Relaxed structures from a DFT study of these cases:
- an O vacancy near the interface of amorphous Al2O3 on amorphous InGaZn4O7
- an O vacancy with added 2 H near the interface of amorphous Al2O3 on amorphous InGaZn4O7

They can include metastable forms and reference structures, such as a clean host or a free molecule. Learned potentials proposed many of the starting structures, and made any amorphous part.

A periodic cell (Al52Ga11H2In11O154Zn44, charge +2), relaxed in r2SCAN:
274
Lattice="11 0 0 0 11 0 0 0 25.5228" pbc="T T T"
O 2.185 0.326 0.018
Al 3.627 1.357 0.06
Zn 3.587 4.405 0.054
Zn 0.559 1.329 0.204
O 5.537 3.903 0.166
O 8.567 7.756 0.17
Al 10.689 4.582 0.371
Zn 2.253 6.972 0.384
Zn 10.52 7.907 0.439
Zn 5.101 8.643 0.386
Ga 6.647 0.501 0.521
O 7.003 9.73 0.583
In 7.565 5.818 0.661
O 3.219 8.845 0.793
Zn 8.623 2.302 1.411
O 3.001 5.607 1.444
O 6.021 7.201 1.433
O 3.978 1.864 1.72
O 10.429 1.561 1.833
O 6.886 1.36 2.128
O 7.778 3.986 2.056
O 0.893 7.607 2.098
In 7.756 8.453 2.122
O 10.863 4.474 2.162
In 5.727 3.197 2.261
Zn 4.47 6.529 2.383
Zn 1.37 5.699 2.587
O 8.714 6.606 2.57
Zn 2.39 8.892 2.625
Zn 10.707 10.893 2.764
O 9.556 9.356 2.959
O 1.687 10.68 3.041
Ga 3.08 0.954 3.065
Zn 0.345 2.766 3.172
O 4.876 4.873 3.3
Zn 10.491 7.669 3.508
In 8.965 4.812 3.627
O 3.818 7.916 3.636
O 6.973 9.594 3.655
O 2.168 2.41 3.837
Zn 6.314 0.637 3.871
O 4.403 10.98 3.882
O 5.513 2.527 4.37
Zn 5.308 8.944 4.449
O 1.972 5.462 4.453
In 3.455 3.835 4.643
Ga 8.667 10.018 4.603
O 10.212 3.358 4.715
O 10.311 0.167 4.783
Zn 5.769 5.726 4.791
O 0.95 8.401 4.854
O 9.977 6.321 5.038
Zn 2.62 7.299 5.07
Zn 1.094 10.355 5.058
O 7.589 5.009 5.264
O 7.699 0.448 5.355
O 6.355 7.357 5.548
In 0.393 4.821 5.738
Zn 4.287 0.424 5.771
O 8.915 8.652 5.83
Zn 9.442 1.583 5.886
Ga 8.138 6.855 5.892
O 4.657 4.67 6.081
O 2.412 0.163 6.247
In 6.461 3.239 6.16
O 5.175 9.723 6.249
In 10.774 7.955 6.563
O 1.83 3.554 6.657
O 3.242 7.747 6.844
Zn 6.718 10.789 6.926
O 5.413 1.443 7.035
Zn 1.505 1.641 6.98
O 8.215 2.477 7.129
Zn 5.274 8.053 7.179
O 0.592 6.155 7.422
Zn 2.719 9.572 7.513
O 10.71 1.469 7.606
O 8.723 6.849 7.718
O 0.737 9.346 7.702
Zn 4.693 5.116 7.958
O 6.25 4.025 8.203
Zn 2.318 6.827 8.241
Zn 4.227 1.185 8.537
Zn 9.697 2.88 8.512
Ga 1.969 3.837 8.5
O 5.585 6.769 8.558
O 6.945 9.782 8.556
Zn 0.023 10.846 8.648
Zn 6.987 2.305 8.733
Zn 7.297 5.624 8.823
O 2.599 2.15 8.923
Zn 10.25 5.719 8.894
O 3.845 10.303 8.958
O 3.111 5.141 9.089
In 8.469 8.48 9.1
O 8.803 4.487 9.327
O 0.406 4.005 9.423
O 9.512 10.159 9.82
O 5.676 1.369 9.914
O 2.448 7.716 9.913
Zn 5.689 10.204 9.98
O 8.549 2.061 10.052
O 1.191 0.001 10.241
O 10.392 7.196 10.169
O 7.542 7.141 10.402
Zn 5.574 7.285 10.433
In 2.875 9.64 10.756
Ga 8.623 0.443 10.858
In 2.117 1.741 10.962
Ga 1.024 7.327 10.978
Ga 8.42 3.718 11.074
Zn 3.442 5.287 11.069
Ga 5.44 2.522 11.305
O 6.599 3.961 11.262
O 4.835 8.897 11.275
Zn 0.401 4.43 11.364
Zn 10.853 10.104 11.427
O 3.748 3.296 11.538
O 7.109 10.616 11.585
Zn 8.953 6.931 11.708
O 9.597 4.988 11.823
O 3.333 0.366 11.976
O 1.663 5.843 11.988
O 4.945 6.123 11.991
O 1.162 8.837 12.023
H 6.601 0.308 12.103
O 0.759 2.72 12.201
O 9.787 0.462 12.265
O 9.342 8.609 12.655
O 8.421 2.668 12.828
O 5.761 1.452 12.921
Zn 6.331 5.052 12.96
Zn 4.759 7.83 12.995
Ga 10.179 2.065 13.191
Zn 7.803 9.542 13.171
Al 4.186 0.634 13.468
Zn 4.205 3.75 13.482
O 7.857 6.121 13.665
Zn 10.986 8.633 13.65
Zn 9.573 5.256 13.771
O 2.99 7.573 13.84
Al 1.875 6.175 13.905
Ga 6.992 2.608 14.05
Zn 1.672 2.636 14.139
O 0.094 6.695 14.126
O 2.574 4.523 14.185
O 6.314 8.332 14.156
O 3.536 2.009 14.337
O 0.316 1.244 14.374
O 10.408 3.687 14.383
O 4.213 10.074 14.409
O 7.18 10.652 14.627
O 1.226 9.612 14.836
Al 2.861 8.934 14.944
Al 7.525 7.267 14.993
Al 5.793 9.763 15.319
H 4.419 2.72 15.406
Al 0.36 10.996 15.544
O 7.772 1.976 15.707
O 9.087 7.753 15.828
Al 8.12 0.272 15.942
O 1.661 6.126 15.896
O 9.685 10.434 15.911
O 4.244 5.561 15.991
Al 10.986 6.802 15.967
Al 10.682 3.749 16.087
Al 2.64 4.644 16.078
O 4.993 3.061 16.17
O 1.437 3.267 16.21
O 6.669 6.404 16.232
Al 5.825 4.825 16.36
O 5.345 0.096 16.631
O 10.079 5.395 16.569
O 3.203 8.366 16.584
O 6.543 8.917 16.737
O 0.915 0.563 17.031
O 7.393 4.193 17.045
Al 9.683 8.992 16.966
O 0.292 8.227 17.063
Al 4.956 1.671 17.315
O 9.815 2.861 17.265
Al 3.535 6.511 17.432
Al 1.632 2.016 17.517
Al 7.965 2.513 17.558
Al 8.625 5.327 17.626
O 7.761 0.141 17.713
Al 6.445 7.455 17.816
Al 1.901 8.636 17.827
O 3.303 1.551 17.933
O 2.962 4.745 17.859
Al 6.155 10.229 18.029
O 6.232 2.375 18.322
O 5.085 6.412 18.382
O 7.819 6.601 18.55
O 2.458 7.207 18.645
O 9.422 9.451 18.662
O 2.224 10.037 18.815
O 1.102 2.949 18.904
Al 10.222 3.068 19.145
O 5.877 8.781 19.059
O 8.802 1.936 19.162
O 9.223 4.588 19.157
O 5.116 0.185 19.31
Al 8.96 0.178 19.273
Al 3.33 0.335 19.254
Al 2.505 4.201 19.462
Al 5.779 3.135 19.824
O 3.96 3.154 20.081
O 6.498 4.726 20.112
O 1.147 5.288 20.085
Al 5.209 5.938 20.11
O 0.717 8.413 20.108
Al 9.986 8.527 20.057
Al 8.209 5.632 20.203
O 10.679 0.252 20.255
Al 2.02 6.967 20.352
Al 1.188 10.138 20.421
O 9.319 7.022 20.476
O 7.733 10.799 20.545
O 3.575 5.609 20.63
Al 4.997 8.659 20.603
O 2.448 0.426 20.786
Al 6.104 0.382 20.919
O 10.582 3.018 20.963
O 3.272 8.36 20.995
O 5.871 2.095 21.219
O 5.847 7.188 21.191
Al 0.609 4.351 21.451
O 9.528 9.203 21.647
Al 10.751 1.415 21.692
O 5.256 10.016 21.657
Al 4.17 2.674 21.869
O 2.243 3.731 22.058
O 8.409 5.56 22.055
O 1.829 6.639 22.154
Al 9.037 7.315 22.209
Al 8.397 10.478 22.23
O 0.948 10.073 22.352
O 9.223 1.126 22.51
Al 3.3 5.358 22.531
Al 2.345 0.321 22.592
O 3.936 1.166 22.785
O 4.721 4.117 22.813
Al 2.958 8.086 22.774
O 6.828 0.326 22.972
O 1.065 1.614 22.961
O 10.82 4.796 22.985
O 7.63 7.964 23
Al 5.974 7.24 23.1
O 4.209 6.855 23.164
O 10.444 7.503 23.29
O 7.566 3.387 23.396
Al 8.981 4.574 23.362
Al 10.619 9.323 23.39
Al 5.053 10.577 23.403
Al 7.894 1.664 23.547
O 3.246 9.857 23.505
Al 0.822 6.358 23.681
Al 1.651 3.27 23.807
O 8.965 9.959 23.901
Al 6.052 4.229 23.995
O 2.286 5.096 24.097
O 5.75 8.884 24.095
O 6.539 5.896 24.207
O 1.932 7.873 24.247
Al 7.705 8.899 24.564
O 3.036 2.75 24.78
Al 2.124 9.58 25.038
O 5.053 0.423 25.089
O 0.405 3.164 25.134
O 9.085 4.733 25.14
O 0.299 9.557 25.101
O 8.013 1.473 25.272
O 0.347 6.149 25.447

A periodic cell (Al52Ga11H2In11O154Zn44, charge +2), relaxed in r2SCAN:
274
Lattice="11 0 0 0 11 0 0 0 25.5228" pbc="T T T"
O 2.19 0.331 0.027
Al 3.633 1.359 0.069
Zn 3.596 4.412 0.056
Zn 0.564 1.334 0.207
O 5.55 3.925 0.173
O 8.563 7.744 0.174
Al 10.694 4.58 0.377
Zn 2.252 6.98 0.401
Zn 10.519 7.903 0.427
Zn 5.104 8.637 0.4
Ga 6.653 0.5 0.534
O 7.013 9.73 0.597
In 7.557 5.809 0.662
O 3.224 8.849 0.805
Zn 8.621 2.311 1.421
O 6.022 7.194 1.446
O 3.001 5.605 1.45
O 3.976 1.873 1.728
O 10.427 1.564 1.833
O 6.883 1.368 2.138
O 7.769 3.991 2.065
O 0.894 7.604 2.097
In 7.755 8.446 2.13
O 10.858 4.471 2.169
In 5.718 3.2 2.272
Zn 4.466 6.525 2.392
Zn 1.368 5.693 2.588
O 8.721 6.607 2.584
Zn 2.381 8.896 2.629
Zn 10.696 10.893 2.758
O 9.551 9.354 2.963
O 1.678 10.685 3.037
Ga 3.071 0.958 3.068
Zn 0.336 2.763 3.18
O 4.862 4.868 3.314
Zn 10.483 7.661 3.498
In 8.955 4.81 3.636
O 3.809 7.917 3.637
O 6.969 9.6 3.655
O 2.159 2.412 3.839
Zn 6.306 0.643 3.875
O 4.395 10.984 3.884
O 5.501 2.525 4.387
Zn 5.294 8.959 4.431
O 1.957 5.46 4.458
Ga 8.661 10.018 4.606
O 10.196 3.356 4.722
In 3.439 3.834 4.664
O 10.297 0.17 4.778
Zn 5.758 5.719 4.799
O 0.938 8.402 4.846
O 9.963 6.324 5.05
Zn 2.604 7.295 5.063
Zn 1.077 10.36 5.051
O 7.58 5.004 5.278
O 7.692 0.454 5.354
O 6.351 7.36 5.527
In 0.38 4.818 5.744
Zn 4.272 0.432 5.777
O 8.9 8.657 5.846
Zn 9.425 1.584 5.892
Ga 8.129 6.856 5.89
O 4.647 4.672 6.098
O 2.395 0.167 6.232
In 6.444 3.241 6.177
O 5.16 9.725 6.238
In 10.767 7.952 6.556
O 1.816 3.556 6.656
O 3.219 7.737 6.84
Zn 6.702 10.796 6.91
Zn 1.491 1.635 7.002
O 5.397 1.444 7.057
Zn 5.244 8.037 7.133
O 8.185 2.464 7.152
O 0.572 6.153 7.428
Zn 2.699 9.57 7.484
O 10.68 1.463 7.599
O 8.701 6.84 7.725
O 0.723 9.347 7.691
Zn 4.661 5.101 7.985
O 6.222 4.015 8.23
Zn 2.311 6.803 8.244
Zn 9.673 2.877 8.511
Ga 1.953 3.834 8.506
O 5.582 6.772 8.521
O 6.928 9.816 8.549
Zn 4.205 1.206 8.56
Zn 0 10.839 8.636
Zn 6.938 2.284 8.751
Zn 7.277 5.621 8.807
O 2.539 2.116 8.877
Zn 10.235 5.705 8.895
O 3.813 10.311 8.928
O 3.089 5.127 9.118
In 8.405 8.474 9.075
O 8.769 4.483 9.336
O 0.375 3.988 9.417
O 9.491 10.119 9.802
O 2.427 7.716 9.898
Zn 5.634 10.211 9.93
O 5.647 1.365 9.97
O 8.526 2.049 10.066
O 10.414 7.114 10.23
O 1.141 10.991 10.238
O 7.516 7.141 10.412
Zn 5.516 7.318 10.373
In 2.831 9.633 10.712
Ga 8.626 0.416 10.832
In 2.086 1.732 10.95
Ga 1.058 7.276 11.01
Ga 8.365 3.689 11.059
Zn 3.433 5.146 11.185
O 4.817 8.933 11.249
O 6.561 3.917 11.32
Ga 5.342 2.528 11.365
Zn 0.36 4.413 11.362
Zn 10.826 10.039 11.42
O 3.649 3.208 11.472
O 7.108 10.576 11.56
Zn 8.963 6.902 11.69
O 3.299 0.319 11.93
O 9.536 4.898 11.857
O 4.901 6.202 11.912
H 6.517 0.232 11.995
O 1.66 5.784 12.019
O 1.171 8.81 12.025
O 0.7 2.692 12.185
O 9.767 0.414 12.255
O 9.37 8.589 12.644
Zn 6.331 5.245 12.788
O 8.363 2.528 12.923
O 5.656 1.412 12.989
Zn 4.721 7.891 12.964
Zn 7.808 9.498 13.11
Ga 10.174 2.028 13.184
Al 4.048 0.562 13.463
O 7.859 6.156 13.647
Zn 0.012 8.594 13.654
Zn 9.547 5.234 13.798
O 2.986 7.553 13.847
H 5.863 4.049 13.889
Al 1.913 6.114 13.936
Ga 7.184 1.75 14.068
Zn 1.633 2.659 14.118
O 0.109 6.663 14.129
O 6.388 8.424 14.129
Zn 4.368 3.477 14.214
O 2.645 4.469 14.218
O 0.268 1.227 14.395
O 3.357 1.814 14.398
O 10.405 3.676 14.391
O 4.212 10.01 14.39
O 7.231 10.808 14.583
O 1.216 9.599 14.853
Al 7.552 7.29 14.986
Al 2.842 8.898 14.965
Al 5.79 9.818 15.293
Al 0.351 10.989 15.566
O 7.788 1.892 15.845
O 9.106 7.758 15.834
O 1.675 6.103 15.898
O 4.224 5.714 15.981
Al 0.022 6.788 15.967
O 9.68 10.401 15.982
Al 8.118 0.182 16.129
Al 10.698 3.758 16.096
Al 2.706 4.631 16.104
O 1.441 3.285 16.229
O 4.939 3.326 16.16
O 6.676 6.47 16.227
O 5.383 0.187 16.571
Al 5.76 4.945 16.564
O 10.096 5.407 16.576
O 3.193 8.396 16.613
O 6.556 8.999 16.701
O 0.903 0.57 17.048
Al 9.718 8.948 17.017
Al 4.92 1.841 17.107
O 7.401 4.259 17.105
O 0.322 8.197 17.091
O 9.816 2.904 17.288
Al 3.532 6.551 17.422
Al 1.648 2.022 17.503
Al 7.956 2.59 17.591
Al 8.665 5.354 17.654
O 7.731 0.049 17.842
Al 6.471 7.49 17.791
O 3.336 1.577 17.89
O 2.99 4.771 17.877
Al 1.909 8.658 17.875
Al 6.082 10.276 18.041
O 6.201 2.356 18.271
O 5.158 6.309 18.312
O 7.851 6.648 18.556
O 2.521 7.24 18.678
O 9.464 9.44 18.698
O 2.243 10.08 18.825
O 1.123 2.942 18.911
O 5.793 8.755 18.995
Al 3.349 0.397 19.248
O 8.797 1.935 19.16
Al 10.235 3.068 19.151
O 9.248 4.605 19.186
Al 8.954 0.168 19.314
O 5.109 0.148 19.367
Al 2.514 4.197 19.462
Al 5.778 3.103 19.791
O 3.963 3.141 20.083
O 6.516 4.699 20.103
O 1.166 5.297 20.086
Al 5.236 5.919 20.089
O 0.753 8.429 20.1
Al 10.021 8.525 20.09
Al 8.22 5.639 20.221
O 10.684 0.262 20.275
Al 2.049 6.968 20.368
Al 1.21 10.165 20.424
O 9.348 7.021 20.503
O 3.601 5.612 20.627
Al 4.989 8.664 20.592
O 7.744 10.78 20.591
O 2.46 0.46 20.791
Al 6.112 0.365 20.951
O 10.592 3.02 20.969
O 3.275 8.37 21.012
O 5.889 2.087 21.207
O 5.862 7.189 21.159
Al 0.618 4.359 21.451
Al 10.762 1.422 21.708
O 9.564 9.207 21.676
O 5.286 9.982 21.688
Al 4.199 2.667 21.867
O 2.25 3.741 22.06
O 8.405 5.568 22.072
O 1.842 6.638 22.161
Al 9.052 7.315 22.231
Al 8.41 10.47 22.262
O 0.973 10.078 22.358
O 9.236 1.125 22.534
Al 3.315 5.357 22.528
Al 2.364 0.329 22.596
O 3.962 1.161 22.788
O 4.734 4.114 22.813
Al 2.971 8.09 22.785
O 6.833 0.329 22.995
O 1.081 1.619 22.973
O 10.825 4.803 22.986
O 7.636 7.985 22.991
Al 5.987 7.247 23.088
O 4.227 6.857 23.154
O 10.457 7.503 23.312
O 7.574 3.389 23.402
Al 8.989 4.575 23.369
Al 10.636 9.327 23.394
Al 5.066 10.568 23.422
O 3.26 9.859 23.52
Al 7.901 1.667 23.561
Al 0.839 6.355 23.689
Al 1.669 3.272 23.809
O 8.977 9.954 23.927
Al 6.061 4.236 23.995
O 2.302 5.099 24.1
O 5.762 8.876 24.116
O 6.551 5.904 24.2
O 1.948 7.871 24.256
Al 7.707 8.896 24.576
O 3.056 2.751 24.779
Al 2.134 9.584 25.046
O 5.057 0.418 25.107
O 0.421 3.169 25.138
O 9.089 4.729 25.148
O 0.311 9.556 25.107
O 8.015 1.477 25.286
O 0.356 6.144 25.453

A periodic cell (Al52Ga11H2In11O154Zn44, charge +1, net moment 1 μB), relaxed in r2SCAN:
274
Lattice="11 0 0 0 11 0 0 0 25.5228" pbc="T T T"
Al 3.633 1.35 0.052
Zn 3.591 4.4 0.056
Zn 0.565 1.329 0.213
O 5.541 3.905 0.157
O 8.567 7.738 0.161
Al 10.693 4.568 0.366
Zn 2.236 6.983 0.414
Zn 10.515 7.891 0.445
Zn 5.101 8.626 0.398
Ga 6.648 0.489 0.529
O 7.013 9.719 0.587
In 7.562 5.796 0.669
O 3.22 8.85 0.794
Zn 8.617 2.293 1.423
O 2.999 5.598 1.438
O 6.014 7.188 1.432
O 3.973 1.858 1.708
O 10.421 1.545 1.816
O 7.758 3.972 2.049
O 6.877 1.356 2.127
O 0.897 7.591 2.083
In 7.753 8.431 2.129
O 10.861 4.455 2.152
In 5.709 3.189 2.275
Zn 4.466 6.51 2.393
O 8.698 6.574 2.544
Zn 1.37 5.668 2.593
Zn 2.387 8.888 2.632
Zn 10.697 10.878 2.753
O 9.557 9.328 2.956
O 1.683 10.677 3.012
Ga 3.075 0.952 3.061
Zn 0.333 2.748 3.176
O 4.855 4.854 3.312
Zn 10.505 7.654 3.507
In 8.949 4.792 3.625
O 3.813 7.909 3.629
O 6.979 9.595 3.649
O 2.159 2.401 3.824
Zn 6.317 0.636 3.872
O 4.403 10.97 3.864
O 5.5 2.509 4.386
Zn 5.294 8.962 4.423
O 1.953 5.455 4.458
Ga 8.672 10.01 4.607
O 10.186 3.336 4.708
In 3.429 3.823 4.688
O 10.306 0.157 4.765
Zn 5.763 5.716 4.789
O 0.956 8.406 4.837
O 9.957 6.333 5.022
Zn 1.094 10.365 5.039
Zn 2.611 7.279 5.062
O 7.705 0.454 5.342
O 7.581 4.995 5.268
O 6.364 7.362 5.505
In 0.368 4.807 5.747
Zn 4.292 0.452 5.756
Zn 9.436 1.594 5.87
Ga 8.143 6.851 5.876
O 8.906 8.666 5.868
O 4.665 4.675 6.097
O 2.416 0.172 6.213
In 6.455 3.244 6.172
O 5.165 9.73 6.233
O 1.849 3.554 6.642
In 10.787 7.969 6.556
O 3.24 7.73 6.833
Zn 6.713 10.803 6.899
Zn 1.503 1.636 6.986
O 5.413 1.448 7.055
O 8.194 2.458 7.148
Zn 5.258 8.027 7.11
O 0.585 6.164 7.421
Zn 2.739 9.575 7.456
O 10.694 1.457 7.585
O 8.694 6.814 7.714
O 0.767 9.346 7.695
Zn 4.672 5.102 7.982
O 6.228 4.009 8.239
Zn 2.32 6.811 8.242
Zn 4.216 1.21 8.55
Zn 9.685 2.881 8.489
Ga 1.967 3.835 8.495
O 5.596 6.777 8.514
O 6.945 9.848 8.549
Zn 0.017 10.835 8.622
Zn 6.948 2.269 8.739
Zn 7.288 5.618 8.785
O 2.556 2.121 8.884
Zn 10.249 5.704 8.874
O 3.828 10.314 8.924
In 8.407 8.477 9.033
O 3.101 5.126 9.122
O 8.782 4.484 9.331
O 0.39 3.981 9.413
O 9.509 10.107 9.798
O 2.463 7.704 9.91
Zn 5.642 10.212 9.921
O 5.655 1.364 9.973
O 8.54 2.046 10.062
O 10.445 7.093 10.231
O 1.153 10.991 10.235
O 7.531 7.16 10.406
Zn 5.533 7.324 10.364
In 2.841 9.636 10.697
Ga 8.641 0.409 10.816
In 2.095 1.735 10.944
Ga 8.378 3.692 11.038
Ga 1.085 7.265 11.01
Zn 3.448 5.147 11.168
O 4.829 8.939 11.249
O 6.578 3.912 11.331
Zn 0.371 4.412 11.348
Ga 5.354 2.53 11.359
Zn 10.839 10.029 11.402
O 3.665 3.211 11.508
O 7.122 10.577 11.56
Zn 8.988 6.903 11.659
O 3.301 0.317 11.931
O 9.546 4.894 11.854
O 4.914 6.203 11.904
H 6.529 0.234 11.986
O 1.676 5.776 12.031
O 1.181 8.804 12.024
O 9.778 0.403 12.248
O 0.708 2.69 12.19
O 9.376 8.57 12.657
Zn 6.347 5.248 12.78
O 8.371 2.519 12.933
Zn 4.723 7.887 12.949
O 5.658 1.414 13.001
Zn 7.809 9.482 13.092
Ga 10.178 2.017 13.173
Al 4.05 0.559 13.461
Zn 0.025 8.587 13.647
O 7.866 6.142 13.66
Zn 9.558 5.234 13.787
H 5.85 4.082 13.904
Al 1.926 6.106 13.933
O 2.998 7.545 13.852
Ga 7.194 1.732 14.064
Zn 1.632 2.656 14.107
O 0.128 6.659 14.142
O 6.392 8.416 14.128
Zn 4.364 3.461 14.176
O 2.648 4.462 14.224
O 0.261 1.228 14.404
O 3.35 1.802 14.403
O 10.418 3.68 14.389
O 4.218 10.007 14.389
O 7.239 10.794 14.583
O 1.226 9.597 14.853
Al 7.557 7.283 14.984
Al 2.852 8.896 14.961
Al 5.796 9.808 15.286
Al 0.356 10.983 15.564
O 7.794 1.878 15.846
O 9.102 7.748 15.844
O 1.697 6.096 15.915
O 4.234 5.703 15.981
Al 0.043 6.776 15.973
O 9.688 10.391 15.982
Al 8.125 0.17 16.125
O 4.939 3.312 16.142
Al 10.707 3.753 16.092
Al 2.721 4.613 16.102
O 1.447 3.277 16.231
O 6.678 6.463 16.226
Al 5.772 4.925 16.52
O 5.387 0.179 16.568
O 10.109 5.402 16.584
O 3.202 8.394 16.61
O 6.548 8.989 16.7
Al 9.723 8.938 17.013
O 0.905 0.56 17.051
Al 4.922 1.833 17.095
O 7.408 4.25 17.083
O 0.329 8.193 17.088
O 9.823 2.897 17.282
Al 3.529 6.538 17.416
Al 1.651 2.014 17.5
Al 7.962 2.583 17.58
Al 8.665 5.352 17.644
O 7.736 0.034 17.838
Al 6.466 7.483 17.789
O 3.339 1.567 17.884
O 3.002 4.753 17.878
Al 1.917 8.653 17.867
Al 6.084 10.27 18.037
O 6.205 2.351 18.258
O 5.145 6.328 18.321
O 7.845 6.637 18.553
O 2.511 7.228 18.668
O 9.469 9.43 18.694
O 2.248 10.071 18.822
O 1.126 2.931 18.91
O 5.808 8.756 18.999
O 8.799 1.924 19.148
Al 10.235 3.06 19.142
Al 3.353 0.39 19.245
O 9.24 4.594 19.176
Al 8.956 0.158 19.306
O 5.113 0.146 19.363
Al 2.519 4.188 19.464
Al 5.778 3.093 19.779
O 3.965 3.124 20.078
O 6.511 4.69 20.09
O 1.161 5.29 20.075
Al 5.232 5.911 20.082
O 0.755 8.422 20.099
Al 10.024 8.515 20.086
Al 8.216 5.632 20.212
O 10.686 0.255 20.267
Al 2.047 6.959 20.359
Al 1.211 10.157 20.42
O 9.351 7.01 20.493
O 3.597 5.596 20.617
Al 4.994 8.651 20.587
O 7.747 10.773 20.583
O 2.461 0.449 20.786
Al 6.117 0.356 20.952
O 10.587 3.014 20.959
O 3.28 8.355 21.002
O 5.896 2.08 21.197
O 5.865 7.175 21.153
Al 0.614 4.354 21.442
Al 10.761 1.416 21.7
O 9.561 9.199 21.665
O 5.288 9.97 21.68
Al 4.207 2.655 21.861
O 2.246 3.735 22.043
O 8.399 5.561 22.06
O 1.843 6.629 22.15
Al 9.051 7.306 22.222
Al 8.412 10.461 22.255
O 0.969 10.072 22.352
O 9.236 1.118 22.524
Al 3.313 5.344 22.521
Al 2.363 0.32 22.593
O 3.966 1.148 22.774
O 4.735 4.105 22.799
Al 2.974 8.076 22.778
O 6.833 0.32 22.978
O 1.082 1.615 22.954
O 10.818 4.799 22.971
O 7.636 7.978 22.981
O 4.229 6.842 23.142
Al 5.989 7.234 23.086
O 10.46 7.493 23.294
O 7.571 3.379 23.388
Al 8.983 4.569 23.36
Al 10.636 9.314 23.393
Al 5.066 10.55 23.416
O 3.261 9.844 23.503
Al 7.9 1.658 23.554
Al 0.84 6.346 23.683
Al 1.669 3.264 23.797
O 8.977 9.946 23.916
Al 6.059 4.226 23.991
O 2.297 5.086 24.085
O 5.76 8.863 24.107
O 6.555 5.892 24.19
O 1.952 7.857 24.247
Al 7.709 8.886 24.572
O 3.061 2.743 24.758
Al 2.132 9.573 25.035
O 5.056 0.404 25.091
O 0.422 3.16 25.12
O 9.089 4.719 25.134
O 0.311 9.537 25.099
O 8.008 1.466 25.275
O 0.351 6.134 25.439
O 2.187 0.328 25.502
